Relaxed structures: P6/mmm YB2(10-11) on P21/c SrBiO3(010)

6 cells of YB2(10-11) on 2 of SrBiO3(010), with [11-2-3] along [001]; the film is strained by +4.8% and +1.2% in the plane and −0.9% along its normal. The learned potential PET-MAD placed the film on the substrate, for up to three pairs of terminations. DFT then relaxed up to 6 Å on each side of the interface, with the rest of the substrate held and the rest of the film rigid, and the same atoms of each slab alone.

The interface (72 B, 32 Bi, 96 O, 32 Sr and 36 Y atoms), relaxed in r2SCAN+rVV10:
268
Lattice="5.9366 8.4787 0 -5.9367 8.4787 0 0 0 50.4" pbc="T T F"
O 2.196 4.132 6.622
O 2.196 12.61 6.622
O -3.92 8.657 6.696
O 2.017 8.657 6.696
O -0.343 2.022 7.28
Sr -2.926 6.359 7.293
Sr 3.011 6.359 7.293
O -0.343 10.501 7.28
Bi 0.302 4.194 7.369
Bi 0.302 12.673 7.369
O 0.532 6.456 7.736
Bi -5.685 8.55 7.677
Bi 0.252 8.55 7.677
Sr -2.775 10.64 7.668
Sr 3.162 10.64 7.668
O 0.532 14.934 7.736
O -1.64 8.163 8.524
O 4.296 8.163 8.524
O -1.861 4.813 8.912
O -1.861 13.291 8.912
O 1.094 3.921 9.386
O 1.094 12.4 9.386
O -4.949 8.87 9.558
O 0.988 8.87 9.558
Sr -0.112 6.309 10.235
Sr -0.112 14.787 10.235
O -2.451 10.726 10.259
O 3.486 10.726 10.259
Bi -2.995 4.277 10.537
Bi 2.941 4.277 10.537
Bi -2.982 8.499 10.583
Bi 2.954 8.5 10.583
O -3.622 6.28 10.844
O 2.315 6.281 10.844
Sr 0.01 2.209 10.88
Sr 0.01 10.688 10.88
O -1.25 4.676 11.725
O -1.25 13.155 11.725
O -1.107 7.989 11.859
O 4.83 7.989 11.859
O 1.862 3.75 12.31
O 1.862 12.229 12.31
O -4.218 8.916 12.444
O 1.718 8.916 12.444
Sr -2.891 6.366 13.305
Sr 3.046 6.366 13.305
O -0.617 2.019 13.359
O -0.617 10.498 13.359
Bi 0 0 13.615
Bi 0 4.239 13.615
Bi 0 8.479 13.615
Bi 0 12.718 13.615
O 0.617 6.46 13.87
Sr -3.046 10.592 13.925
Sr 2.891 10.592 13.925
O 0.617 14.938 13.87
O -1.718 8.042 14.785
O 4.218 8.042 14.785
O -1.862 4.729 14.919
O -1.862 13.208 14.919
O -4.83 8.968 15.37
O 1.107 8.968 15.37
O 1.25 3.802 15.505
O 1.25 12.281 15.505
Sr -0.078 6.352 16.365
O -2.352 10.699 16.42
O 3.585 10.699 16.42
Sr -0.078 14.831 16.365
Bi -2.968 4.239 16.675
Bi 2.968 4.239 16.675
Bi -2.968 8.479 16.675
Bi 2.968 8.479 16.675
O -3.585 6.259 16.93
O 2.352 6.259 16.93
Sr 0.078 2.127 16.985
Sr 0.078 10.605 16.985
O -1.25 4.676 17.845
O -1.25 13.155 17.845
O -1.107 7.989 17.98
O 4.83 7.989 17.98
O 1.862 3.75 18.431
O 1.862 12.229 18.431
O -4.218 8.916 18.565
O 1.718 8.916 18.565
Sr -2.891 6.366 19.425
Sr 3.046 6.366 19.425
O -0.617 2.019 19.48
O -0.617 10.498 19.48
Bi 0 0 19.735
Bi 0 4.239 19.735
Bi 0 8.479 19.735
Bi 0 12.718 19.735
O 0.617 6.46 19.991
Sr -3.046 10.592 20.045
Sr 2.891 10.592 20.045
O 0.617 14.938 19.991
O -1.718 8.042 20.906
O 4.218 8.042 20.906
O -1.862 4.729 21.04
O -1.862 13.208 21.04
O -4.83 8.968 21.491
O 1.107 8.968 21.491
O 1.25 3.802 21.625
O 1.25 12.281 21.625
Sr -0.078 6.352 22.486
O -2.352 10.699 22.54
O 3.585 10.699 22.54
Sr -0.078 14.831 22.486
Bi -2.968 4.239 22.796
Bi 2.968 4.239 22.796
Bi -2.968 8.479 22.796
Bi 2.968 8.479 22.796
Sr 0.078 2.127 23.106
O -3.585 6.259 23.051
O 2.352 6.259 23.051
Sr 0.078 10.605 23.106
O -1.25 4.676 23.966
O -1.25 13.155 23.966
O -1.107 7.989 24.1
O 4.83 7.989 24.1
O 1.862 3.75 24.551
O 1.862 12.229 24.551
O -4.218 8.916 24.686
O 1.718 8.916 24.686
O -0.834 10.607 25.456
Sr -2.84 6.335 25.619
Sr 3.054 6.462 25.61
Bi 0.09 4.307 25.758
Bi -0.02 8.516 25.817
O -0.325 1.954 25.908
Sr 3.1 10.458 25.948
Bi 0.049 12.554 25.886
Bi -0.04 16.808 25.923
Sr -3.162 10.535 26.101
O 0.623 6.365 26.246
O 3.963 8.321 27.064
O 1.393 14.118 27.186
O 1.247 11.293 27.348
O -1.844 4.328 27.391
O -1.831 13.479 27.488
O -1.978 7.773 27.642
O 1.216 4.012 27.991
O -5.09 8.853 28.284
O -2.326 10.703 28.458
Sr -0.499 2.353 28.591
Sr -0.317 6.082 28.644
Bi 2.317 12.805 28.589
Sr -0.291 15.155 28.632
Sr -0.056 9.928 28.814
Bi -2.908 12.579 29.016
Bi -3.263 8.442 29.252
O 1.003 7.913 29.746
O 3.189 10.503 29.663
O -3.939 6.42 29.857
Bi 3.068 8.373 29.967
O -1.344 4.336 30.53
O 0.041 11.331 30.717
O -0.492 15.217 31.137
O -1.356 8.21 31.161
O 0.586 5.335 31.4
B -0.798 5.081 31.533
Y 3.367 11.33 31.792
B 0.548 11.872 31.874
Y 1.559 14.483 31.945
Y 0.597 7.478 32.025
B -1.309 14.531 32.106
B -2.208 7.591 32.151
B -4.212 10.194 32.232
Y -1.414 10.241 32.219
Y 2.48 4.521 32.277
Y 5.547 8.67 32.335
B 2.787 8.784 32.274
B -1.766 5.932 32.757
B -3.622 8.546 32.779
B -0.789 12.913 32.793
B 0.455 2.517 32.892
B 3.26 7.095 32.858
B 1.432 9.799 32.928
B -0.714 2.325 34.12
B -2.646 5.153 34.12
B 2.319 6.442 34.234
B -4.579 7.86 34.215
B 0.377 9.276 34.197
B -1.644 12.186 34.194
Y 1.132 11.977 34.393
Y 0.09 4.903 34.455
Y -1.821 7.743 34.667
Y 3.174 9.115 34.663
Y -3.748 10.558 34.658
Y -0.841 14.782 34.672
B -2.081 3.319 34.913
B -0.074 0.366 35.001
B 2.812 4.711 34.978
B -4.052 6.133 34.961
B 0.883 7.486 34.993
B -1.072 10.363 34.96
B 2.924 11.16 36.433
B 0.965 13.93 36.447
B 1.902 4.077 36.459
B -0.026 6.842 36.452
B 4.925 8.28 36.479
B -1.995 9.718 36.468
Y -0.274 2.462 36.847
Y -2.252 5.288 36.847
Y 2.695 6.701 36.847
Y -4.231 8.114 36.847
Y 0.716 9.527 36.847
Y -1.263 12.353 36.847
B 0.477 5.113 37.241
B -1.502 7.94 37.241
B 3.445 9.353 37.241
B -3.481 10.766 37.241
B 1.466 12.179 37.241
B -0.512 15.005 37.241
B -0.443 4.464 38.729
B -2.422 7.29 38.729
B 2.525 8.703 38.729
B -4.401 10.116 38.729
B 0.546 11.529 38.729
B -1.433 14.356 38.729
Y 2.285 4.289 39.122
Y 0.306 7.115 39.122
Y 5.254 8.528 39.122
Y -1.672 9.941 39.122
Y 3.275 11.354 39.122
Y 1.296 14.181 39.122
B 0.059 2.694 39.506
B -1.92 5.52 39.506
B 3.027 6.934 39.506
B -3.899 8.347 39.506
B 1.048 9.76 39.506
B -0.93 12.586 39.506
B -0.849 2.055 41.04
B -2.828 4.881 41.04
B 2.119 6.295 41.04
B -4.807 7.708 41.04
B 0.14 9.121 41.04
B -1.839 11.947 41.04
Y -0.116 4.689 41.344
Y -2.095 7.516 41.344
Y 2.852 8.929 41.344
Y -4.074 10.342 41.344
Y 0.873 11.755 41.344
Y -1.106 14.581 41.344
B 2.646 4.539 41.797
B 0.668 7.365 41.797
B 5.615 8.778 41.797
B -1.311 10.191 41.797
B 3.636 11.604 41.797
B 1.657 14.431 41.797
B 1.644 3.833 43.285
B -0.335 6.66 43.285
B 4.612 8.073 43.285
B -2.314 9.486 43.285
B 2.633 10.899 43.285
B 0.654 13.725 43.285
Y -0.578 2.245 43.775
B 0.193 4.908 43.777
Y -2.557 5.071 43.775
Y 2.39 6.484 43.775
B -1.786 7.734 43.777
Y -4.536 7.897 43.775
B 3.161 9.148 43.777
Y 0.411 9.311 43.775
B -3.765 10.561 43.777
B 1.182 11.974 43.777
Y -1.568 12.137 43.775
B -0.797 14.8 43.777

The strained slab of P6/mmm YB2(10-11) alone (72 B and 36 Y atoms), relaxed in r2SCAN+rVV10:
108
Lattice="5.9366 8.4787 0 -5.9367 8.4787 0 0 0 25.6" pbc="T T F"
Y 2.534 4.453 7.037
B -0.228 4.614 7.033
Y 0.555 7.279 7.037
B -2.206 7.44 7.033
Y 5.502 8.693 7.037
B 2.741 8.853 7.033
Y -1.424 10.106 7.037
B -4.185 10.266 7.033
Y 3.523 11.519 7.037
B 0.762 11.679 7.033
Y 1.545 14.345 7.037
B -1.217 14.506 7.033
B 0.324 2.874 7.527
B -1.655 5.701 7.527
B 3.292 7.114 7.527
B -3.634 8.527 7.527
B 1.313 9.94 7.527
B -0.666 12.766 7.527
B -0.664 2.175 8.998
B -2.644 5.001 8.998
B 2.304 6.414 8.998
B -4.623 7.828 8.998
B 0.325 9.241 8.998
B -1.654 12.067 8.998
Y 0.141 4.869 9.441
Y -1.838 7.696 9.441
Y 3.109 9.109 9.441
Y -3.817 10.522 9.441
Y 1.13 11.935 9.441
Y -0.849 14.761 9.441
B -0.129 0.436 9.766
B -2.107 3.262 9.765
B 2.84 4.675 9.766
B -4.086 6.089 9.765
B 0.861 7.502 9.765
B -1.118 10.328 9.766
B 1.935 4.035 11.279
B -0.044 6.861 11.279
B 4.903 8.274 11.279
B -2.023 9.687 11.279
B 2.924 11.1 11.279
B 0.945 13.926 11.279
Y -0.284 2.445 11.663
Y -2.263 5.272 11.663
Y 2.684 6.685 11.663
Y -4.242 8.098 11.663
Y 0.705 9.511 11.663
Y -1.274 12.337 11.663
B 0.466 5.097 12.056
B -1.513 7.924 12.056
B 3.435 9.337 12.056
B -3.491 10.75 12.056
B 1.456 12.163 12.056
B -0.523 14.989 12.056
B -0.454 4.447 13.545
B -2.433 7.274 13.545
B 2.514 8.687 13.545
B -4.412 10.1 13.545
B 0.535 11.513 13.545
B -1.444 14.339 13.545
Y 2.275 4.273 13.938
Y 0.296 7.099 13.938
Y 5.243 8.512 13.938
Y -1.683 9.925 13.938
Y 3.264 11.338 13.938
Y 1.285 14.164 13.938
B 0.048 2.678 14.322
B -1.931 5.504 14.322
B 3.017 6.917 14.322
B -3.909 8.33 14.322
B 1.038 9.744 14.322
B -0.941 12.57 14.322
B -0.86 2.039 15.856
B -2.839 4.865 15.856
B 2.108 6.278 15.856
B -4.818 7.691 15.856
B 0.129 9.105 15.856
B -1.849 11.931 15.856
Y -0.127 4.673 16.16
Y -2.106 7.499 16.16
Y 2.841 8.912 16.16
Y -4.085 10.325 16.16
Y 0.862 11.739 16.16
Y -1.117 14.565 16.16
B 2.636 4.523 16.613
B 0.657 7.349 16.613
B 5.604 8.762 16.613
B -1.322 10.175 16.613
B 3.625 11.588 16.613
B 1.646 14.415 16.613
B 1.633 3.817 18.101
B -0.346 6.643 18.101
B 4.601 8.057 18.101
B -2.325 9.47 18.101
B 2.622 10.883 18.101
B 0.644 13.709 18.101
Y -0.589 2.229 18.591
B 0.182 4.892 18.593
Y -2.568 5.055 18.591
Y 2.379 6.468 18.591
B -1.797 7.718 18.593
Y -4.547 7.881 18.591
B 3.151 9.131 18.593
Y 0.4 9.295 18.591
B -3.776 10.544 18.593
B 1.172 11.958 18.593
Y -1.579 12.121 18.591
B -0.807 14.784 18.593

The interface (72 B, 32 Bi, 96 O, 32 Sr and 36 Y atoms), relaxed in r2SCAN+rVV10:
268
Lattice="5.9366 8.4787 0 -5.9367 8.4787 0 0 0 51.2" pbc="T T F"
O -1.338 4.269 6.856
O -1.338 12.748 6.856
O 1.898 3.98 7.144
O 1.898 12.459 7.144
Sr -2.802 6.045 7.643
Sr 3.134 6.045 7.643
Bi 0.197 4.249 8.136
Bi -5.778 8.587 8.09
Bi 0.158 8.587 8.09
Bi 0.197 12.728 8.136
Sr -2.599 10.887 8.191
Sr 3.337 10.887 8.191
O 0.584 6.333 8.334
O 0.584 14.812 8.334
O -1.871 8.331 8.393
O 4.066 8.331 8.393
O -0.218 2.246 8.663
O -0.219 10.725 8.663
O -1.822 4.814 9.501
O -1.822 13.293 9.501
O 1.094 4.112 10.122
O -5.105 8.61 10.095
O 0.832 8.61 10.095
O 1.094 12.59 10.122
O -2.574 10.742 10.796
O 3.363 10.742 10.796
Sr -0.045 6.328 10.855
Sr -0.045 14.807 10.855
Bi -3.089 8.488 11.121
Bi 2.847 8.488 11.121
Bi -2.987 4.298 11.152
Bi 2.949 4.298 11.152
Sr -0.026 2.177 11.298
Sr -0.026 10.655 11.298
O -3.569 6.308 11.479
O 2.368 6.308 11.479
O -1.25 4.676 12.29
O -1.25 13.155 12.29
O -1.107 7.989 12.424
O 4.83 7.989 12.424
O 1.862 3.75 12.875
O 1.862 12.229 12.875
O -4.218 8.916 13.01
O 1.718 8.916 13.01
O -0.617 2.019 13.925
Sr -2.891 6.366 13.87
Sr 3.046 6.366 13.87
O -0.617 10.498 13.925
Bi 0 0 14.18
Bi 0 4.239 14.18
Bi 0 8.479 14.18
Bi 0 12.718 14.18
O 0.617 6.46 14.435
O 0.617 14.938 14.435
Sr -3.046 10.592 14.49
Sr 2.891 10.592 14.49
O -1.718 8.042 15.35
O 4.218 8.042 15.35
O -1.862 4.729 15.485
O -1.862 13.208 15.485
O -4.83 8.968 15.936
O 1.107 8.968 15.936
O 1.25 3.802 16.07
O 1.25 12.281 16.07
Sr -0.078 6.352 16.93
Sr -0.078 14.831 16.93
O -2.352 10.699 16.985
O 3.585 10.699 16.985
Bi -2.968 4.239 17.24
Bi 2.968 4.239 17.24
Bi -2.968 8.479 17.24
Bi 2.968 8.479 17.24
O -3.585 6.259 17.496
O 2.352 6.259 17.496
Sr 0.078 2.127 17.55
Sr 0.078 10.605 17.55
O -1.25 4.676 18.411
O -1.25 13.155 18.411
O -1.107 7.989 18.545
O 4.83 7.989 18.545
O 1.862 3.75 18.996
O 1.862 12.229 18.996
O -4.218 8.916 19.13
O 1.718 8.916 19.13
O -0.617 2.019 20.045
Sr -2.891 6.366 19.991
Sr 3.046 6.366 19.991
O -0.617 10.498 20.045
Bi 0 0 20.301
Bi 0 4.239 20.301
Bi 0 8.479 20.301
Bi 0 12.718 20.301
O 0.617 6.46 20.556
Sr -3.046 10.592 20.611
Sr 2.891 10.592 20.611
O 0.617 14.938 20.556
O -1.718 8.042 21.471
O 4.218 8.042 21.471
O -1.862 4.729 21.605
O -1.862 13.208 21.605
O -4.83 8.968 22.056
O 1.107 8.968 22.056
O 1.25 3.802 22.191
O 1.25 12.281 22.191
Sr -0.078 6.352 23.051
O -2.352 10.699 23.106
O 3.585 10.699 23.106
Sr -0.078 14.831 23.051
Bi -2.968 4.239 23.361
Bi 2.968 4.239 23.361
Bi -2.968 8.479 23.361
Bi 2.968 8.479 23.361
O -3.585 6.259 23.616
O 2.352 6.259 23.616
Sr 0.078 2.127 23.671
Sr 0.078 10.605 23.671
O -1.25 4.676 24.531
O -1.25 13.155 24.531
O -1.107 7.989 24.666
O 4.83 7.989 24.666
O 1.862 3.75 25.117
O 1.862 12.229 25.117
O -4.218 8.916 25.251
O 1.718 8.916 25.251
Sr 2.974 6.374 25.997
O -0.641 2.106 26.13
Sr -2.772 6.365 26.096
O -0.687 10.671 26.116
Bi 0.052 12.751 26.248
Bi -0.087 4.225 26.395
Bi 0.005 8.502 26.398
Bi 0.034 16.892 26.435
Sr 2.942 10.672 26.635
O 0.69 6.373 26.717
Sr -3.104 10.589 26.658
O 0.858 14.786 26.659
O -2.05 4.368 27.487
O 3.931 6.893 28.13
O -1.789 7.405 28.252
O -4.465 8.948 28.375
O 1.922 9.155 28.437
O -3.425 11.612 28.831
O 1.428 12.533 29.059
Sr 0.146 14.595 29.078
Sr 0.588 6.873 29.156
Bi 3.659 8.523 29.393
Bi -2.554 4.709 29.587
Bi -2.898 8.456 29.622
Sr 0.45 2.366 29.77
Sr 0.457 10.562 29.832
O -1.845 2.822 30.317
Bi 2.9 4.506 30.384
O 0.573 4.856 30.374
O -3.961 6.837 30.373
O 2.543 7.393 30.672
O -1.419 11.334 31.145
O 0.054 7.662 31.608
O -4.692 9.241 31.648
O 1.978 10.231 31.718
O -0.65 14.74 31.667
Y 0.049 5.454 32.458
Y -4.585 7.041 32.502
Y 3.922 11.192 32.517
B 0.389 1.313 32.646
B 4.575 7.032 32.56
Y -2.71 10.043 32.551
B -0.755 8.126 32.651
Y 2.119 8.176 32.66
B 1.216 10.794 32.737
B 2.242 4.034 32.766
B -2.641 5.313 32.794
Y -0.813 12.649 32.791
B 0.82 2.919 33.336
B -2.091 7.113 33.339
B 4.884 8.628 33.263
B 1.903 12.875 33.361
B 2.682 5.575 33.459
B -0.125 9.904 33.45
B 3.885 9.223 34.736
B -0.102 3.529 34.766
B 1.83 6.341 34.782
B -3.04 7.799 34.761
B -1.093 10.609 34.781
B 0.929 13.496 34.768
Y -1.319 15.05 35.14
Y -2.233 5.124 35.201
Y -0.301 7.949 35.198
Y -5.249 9.351 35.177
Y 1.678 10.813 35.208
Y -3.281 12.136 35.198
B -1.531 2.478 35.529
B -4.499 6.732 35.53
B -2.527 9.542 35.539
B 0.437 5.31 35.564
B 2.44 8.148 35.557
B -0.57 12.402 35.551
B -0.483 5.971 37.043
B 1.508 8.803 37.035
B -3.468 10.195 37.028
B 3.48 11.615 37.033
B -1.478 13.04 37.038
B 0.497 15.861 37.017
Y 0.26 3.323 37.423
Y 2.239 6.149 37.423
Y -2.708 7.562 37.423
Y 4.218 8.975 37.423
Y -0.729 10.388 37.423
Y 1.25 13.215 37.423
B -1.957 4.91 37.816
B 0.022 7.736 37.816
B -4.926 9.149 37.816
B 2 10.563 37.816
B -2.947 11.976 37.816
B -0.968 14.802 37.816
B 0.09 1.321 39.305
B 2.069 4.147 39.305
B -2.878 5.56 39.305
B 4.048 6.973 39.305
B -0.899 8.386 39.305
B 1.08 11.212 39.305
Y -0.149 5.735 39.697
Y 1.83 8.561 39.697
Y -3.118 9.974 39.697
Y 3.809 11.387 39.697
Y -1.139 12.8 39.697
Y 0.84 15.627 39.697
B 0.593 3.09 40.082
B 2.572 5.916 40.082
B -2.375 7.329 40.082
B 4.551 8.743 40.082
B -0.396 10.156 40.082
B 1.582 12.982 40.082
B -0.315 3.729 41.615
B 1.663 6.555 41.615
B -3.284 7.968 41.615
B 3.642 9.381 41.615
B -1.305 10.795 41.615
B 0.674 13.621 41.615
Y 0.417 1.095 41.92
Y 2.396 3.921 41.92
Y -2.551 5.334 41.92
Y 4.375 6.747 41.92
Y -0.572 8.161 41.92
Y 1.407 10.987 41.92
B -1.767 2.658 42.373
B 0.212 5.485 42.373
B -4.735 6.898 42.373
B 2.191 8.311 42.373
B -2.756 9.724 42.373
B -0.777 12.55 42.373
B -0.791 6.19 43.861
B 1.188 9.017 43.861
B -3.759 10.43 43.861
B 3.167 11.843 43.861
B -1.78 13.256 43.861
B 0.199 16.082 43.861
Y -0.044 3.539 44.35
B -2.241 5.115 44.353
Y 1.934 6.365 44.35
Y -3.013 7.779 44.35
B -0.262 7.942 44.353
Y 3.913 9.192 44.35
B -5.21 9.355 44.353
Y -1.034 10.605 44.35
B 1.716 10.768 44.353
B -3.231 12.181 44.353
Y 0.945 13.431 44.35
B -1.252 15.007 44.353
